Relaxed structures: P-3m1 ZrS2(0001) on P-3m1 Ba5Nb4O15(0001)

7 cells of ZrS2(0001) on 3 of Ba5Nb4O15(0001), with [5-4-10] along [1-100]; the film is strained by +3.0% and +3.0% in the plane and −1.7% along its normal. The learned potential PET-MAD placed the film on the substrate, for up to three pairs of terminations. DFT then relaxed up to 6 Å on each side of the interface, with the rest of the substrate held and the rest of the film rigid, and the same atoms of each slab alone.

The interface (30 Ba, 24 Nb, 90 O, 56 S and 28 Zr atoms), relaxed in r2SCAN+rVV10:
228
Lattice="0 10.0268 0 -8.6835 -5.0134 0 0 0 60.48" pbc="T T F"
Ba -8.682 -1.667 7.936
Ba -2.893 -1.667 7.936
Ba -5.788 3.347 7.936
O -7.272 -4.188 8.192
O -5.784 -1.636 8.196
O -7.212 0.81 8.195
O -4.378 0.825 8.192
O -1.423 0.81 8.195
O -8.678 3.378 8.196
O -2.889 3.378 8.196
O -4.318 5.823 8.195
O -1.483 5.839 8.192
Nb -5.789 0.001 9.01
Nb -0.001 0.001 9.01
Nb -2.895 5.015 9.01
Ba -5.79 -3.342 10.252
Ba -2.895 1.672 10.252
Ba -0.001 6.685 10.252
O -7.273 -0.859 10.506
O -4.302 -0.856 10.504
O -5.79 1.716 10.505
O -0.002 1.716 10.505
O -7.197 4.158 10.504
O -4.378 4.155 10.506
O -1.408 4.158 10.504
O -2.896 6.729 10.505
O -1.484 9.168 10.506
Nb -2.894 -1.67 11.55
Nb -5.789 3.344 11.55
Nb 0 3.344 11.55
O -7.236 -2.507 12.782
O -4.342 -2.507 12.782
Ba -5.789 0 12.782
O -2.894 0 12.782
Ba 0 0 12.782
O -7.236 2.507 12.782
O -4.342 2.507 12.782
O -1.447 2.507 12.782
O -5.789 5.013 12.782
Ba -2.894 5.013 12.782
O 0 5.013 12.782
O -1.447 7.52 12.782
Nb -5.789 -3.342 14.02
Nb -2.894 1.671 14.02
Nb 0 6.685 14.02
O -7.215 -4.165 15.044
O -5.789 -1.696 15.044
O -7.258 0.848 15.044
O -4.32 0.848 15.044
O -1.469 0.848 15.044
O -2.894 3.317 15.044
O -4.363 5.861 15.044
O -1.426 5.861 15.044
O 0 8.331 15.044
Ba -2.894 -1.671 15.238
Ba -5.789 3.342 15.238
Ba 0 3.342 15.238
Nb -5.789 0 16.515
Nb 0 0 16.515
Nb -2.894 5.013 16.515
O -7.215 -0.823 17.342
O -4.363 -0.823 17.342
O -1.426 -0.823 17.342
O -5.789 1.647 17.342
O 0 1.647 17.342
O -7.258 4.19 17.342
O -4.321 4.19 17.342
O -1.468 4.19 17.342
O -2.894 6.66 17.342
Ba -5.789 -3.342 17.82
Ba -2.894 1.671 17.82
Ba 0 6.685 17.82
Ba -2.894 -1.671 19.496
Ba -5.789 3.342 19.496
Ba 0 3.342 19.496
O -7.258 -4.19 19.974
O -5.789 -1.647 19.974
O -7.215 0.823 19.974
O -4.363 0.823 19.974
O -1.426 0.823 19.974
O -2.894 3.367 19.974
O -4.321 5.837 19.974
O -1.468 5.837 19.974
O 0 8.38 19.974
Nb -5.789 0 20.801
Nb 0 0 20.801
Nb -2.894 5.013 20.801
Ba -5.789 -3.342 22.078
Ba -2.894 1.671 22.078
Ba 0 6.685 22.078
O -7.258 -0.848 22.273
O -4.32 -0.848 22.273
O -1.469 -0.848 22.273
O -5.789 1.696 22.273
O 0 1.696 22.273
O -7.215 4.165 22.273
O -4.363 4.165 22.273
O -1.426 4.165 22.273
O -2.894 6.709 22.273
Nb -2.894 -1.671 23.296
Nb -5.789 3.342 23.296
Nb 0 3.342 23.296
O -7.236 -2.507 24.534
O -4.342 -2.507 24.534
Ba -5.789 0 24.534
O -2.894 0 24.534
Ba 0 0 24.534
O -7.236 2.507 24.534
O -4.342 2.507 24.534
O -1.447 2.507 24.534
O -5.789 5.013 24.534
Ba -2.894 5.013 24.534
O 0 5.013 24.534
O -1.447 7.52 24.534
Nb -5.789 -3.342 25.752
Nb -2.894 1.671 25.765
Nb 0 6.685 25.766
O -5.835 -1.713 26.81
O -4.287 0.819 26.813
O -7.242 0.904 26.811
O -1.46 0.89 26.812
O -2.935 3.303 26.812
O -7.176 5.83 26.81
O -1.386 5.82 26.811
O -4.355 5.911 26.811
O -0.056 8.317 26.811
Ba -8.682 -1.67 27.057
Ba -2.894 -1.672 27.058
Ba -5.789 3.343 27.058
Nb -5.785 0.013 28.302
Nb -0.014 -0.004 28.301
Nb -2.883 5.005 28.301
O -8.525 -3.386 29.118
O -4.46 -0.951 29.12
O -7.284 -0.659 29.114
O -1.499 -0.667 29.143
O -5.62 1.632 29.143
O -7.365 4.05 29.115
O -1.564 4.051 29.141
O -4.38 4.337 29.119
O -2.715 6.638 29.115
Ba -5.79 6.683 29.283
Ba -8.681 1.672 29.422
Ba -2.893 1.675 29.43
S -8.222 -0.409 32.428
S -4.519 0.283 32.405
S -0.781 0.993 32.403
S -7.013 3.146 32.427
S -3.267 3.876 32.402
S -2.012 7.43 32.428
S -5.749 -3.296 32.493
Zr -6.176 -1.121 33.836
Zr -2.45 -0.429 33.783
Zr -4.916 2.443 33.782
Zr -1.198 3.14 33.78
Zr -7.42 5.273 33.834
Zr -3.65 6.012 33.834
Zr -8.643 1.718 33.862
S -7.829 -2.574 35.195
S -4.083 -1.857 35.195
S -6.556 1.01 35.22
S -2.854 1.718 35.178
S -5.334 4.57 35.196
S -1.615 5.277 35.219
S -0.39 8.891 35.22
S -5.75 -3.299 38.198
S -8.231 -0.434 38.198
S -4.51 0.282 38.198
S -0.788 0.999 38.198
S -6.991 3.147 38.198
S -3.269 3.863 38.198
S -2.029 7.444 38.198
Zr -6.164 -1.15 39.589
Zr -2.442 -0.433 39.589
Zr -8.645 1.715 39.589
Zr -4.923 2.431 39.589
Zr -1.202 3.148 39.589
Zr -7.404 5.296 39.589
Zr -3.683 6.012 39.589
S -7.817 -2.582 40.981
S -4.096 -1.866 40.981
S -6.577 0.999 40.981
S -2.855 1.715 40.981
S -5.336 4.58 40.981
S -1.615 5.296 40.981
S -0.374 8.877 40.981
S -5.75 -3.299 43.957
S -8.231 -0.434 43.957
S -4.51 0.282 43.957
S -0.788 0.999 43.957
S -6.991 3.147 43.957
S -3.269 3.863 43.957
S -2.029 7.444 43.957
Zr -6.164 -1.15 45.348
Zr -2.442 -0.433 45.348
Zr -8.645 1.715 45.348
Zr -4.923 2.431 45.348
Zr -1.202 3.148 45.348
Zr -7.404 5.296 45.348
Zr -3.683 6.012 45.348
S -7.817 -2.582 46.74
S -4.096 -1.866 46.74
S -6.577 0.999 46.74
S -2.855 1.715 46.74
S -5.336 4.58 46.74
S -1.615 5.296 46.74
S -0.374 8.877 46.74
S -5.743 -3.294 49.683
S -8.224 -0.429 49.683
S -4.503 0.287 49.683
S -0.781 1.003 49.683
S -6.984 3.152 49.683
S -3.262 3.868 49.683
S -2.022 7.449 49.683
Zr -6.149 -1.147 51.071
Zr -2.428 -0.431 51.071
Zr -8.63 1.718 51.071
Zr -4.909 2.434 51.071
Zr -1.187 3.15 51.071
Zr -7.39 5.299 51.071
Zr -3.668 6.015 51.071
S -7.813 -2.581 52.457
S -4.091 -1.865 52.457
S -6.572 1 52.457
S -2.851 1.716 52.457
S -5.332 4.581 52.457
S -1.61 5.297 52.457
S -0.37 8.878 52.457

The strained slab of P-3m1 ZrS2(0001) alone (56 S and 28 Zr atoms), relaxed in r2SCAN+rVV10:
84
Lattice="0 10.0268 0 -8.6835 -5.0134 0 0 0 33.6" pbc="T T F"
S -5.737 -3.291 6.816
S -8.219 -0.426 6.816
S -4.497 0.29 6.816
S -0.775 1.006 6.816
S -6.978 3.155 6.816
S -3.256 3.871 6.816
S -2.016 7.452 6.816
Zr -6.151 -1.146 8.204
Zr -2.43 -0.43 8.204
Zr -8.632 1.719 8.204
Zr -4.911 2.435 8.204
Zr -1.189 3.151 8.204
Zr -7.392 5.3 8.204
Zr -3.67 6.016 8.204
S -7.805 -2.574 9.591
S -4.084 -1.858 9.591
S -6.565 1.007 9.591
S -2.843 1.723 9.591
S -5.324 4.588 9.591
S -1.603 5.304 9.591
S -0.362 8.886 9.591
S -5.741 -3.285 12.525
S -8.222 -0.42 12.525
S -4.5 0.296 12.525
S -0.779 1.013 12.525
S -6.981 3.161 12.525
S -3.26 3.877 12.525
S -2.019 7.458 12.525
Zr -6.154 -1.136 13.917
Zr -2.433 -0.419 13.917
Zr -8.635 1.729 13.917
Zr -4.914 2.445 13.917
Zr -1.192 3.162 13.917
Zr -7.395 5.31 13.917
Zr -3.673 6.026 13.917
S -7.808 -2.568 15.308
S -4.086 -1.852 15.308
S -6.567 1.013 15.308
S -2.846 1.729 15.308
S -5.327 4.594 15.308
S -1.605 5.31 15.308
S -0.365 8.891 15.308
S -5.741 -3.285 18.284
S -8.222 -0.42 18.284
S -4.5 0.296 18.284
S -0.779 1.013 18.284
S -6.981 3.161 18.284
S -3.26 3.877 18.284
S -2.019 7.458 18.284
Zr -6.154 -1.136 19.675
Zr -2.433 -0.419 19.675
Zr -8.635 1.729 19.675
Zr -4.914 2.445 19.675
Zr -1.192 3.162 19.675
Zr -7.395 5.31 19.675
Zr -3.673 6.026 19.675
S -7.808 -2.568 21.067
S -4.086 -1.852 21.067
S -6.567 1.013 21.067
S -2.846 1.729 21.067
S -5.327 4.594 21.067
S -1.605 5.31 21.067
S -0.365 8.891 21.067
S -5.734 -3.28 24.01
S -8.215 -0.415 24.01
S -4.493 0.301 24.01
S -0.772 1.017 24.01
S -6.974 3.166 24.01
S -3.253 3.882 24.01
S -2.012 7.463 24.01
Zr -6.14 -1.133 25.398
Zr -2.418 -0.417 25.398
Zr -8.621 1.732 25.398
Zr -4.899 2.448 25.398
Zr -1.178 3.164 25.398
Zr -7.38 5.313 25.398
Zr -3.659 6.029 25.398
S -7.803 -2.567 26.784
S -4.082 -1.851 26.784
S -6.563 1.014 26.784
S -2.841 1.73 26.784
S -5.322 4.595 26.784
S -1.601 5.311 26.784
S -0.36 8.892 26.784
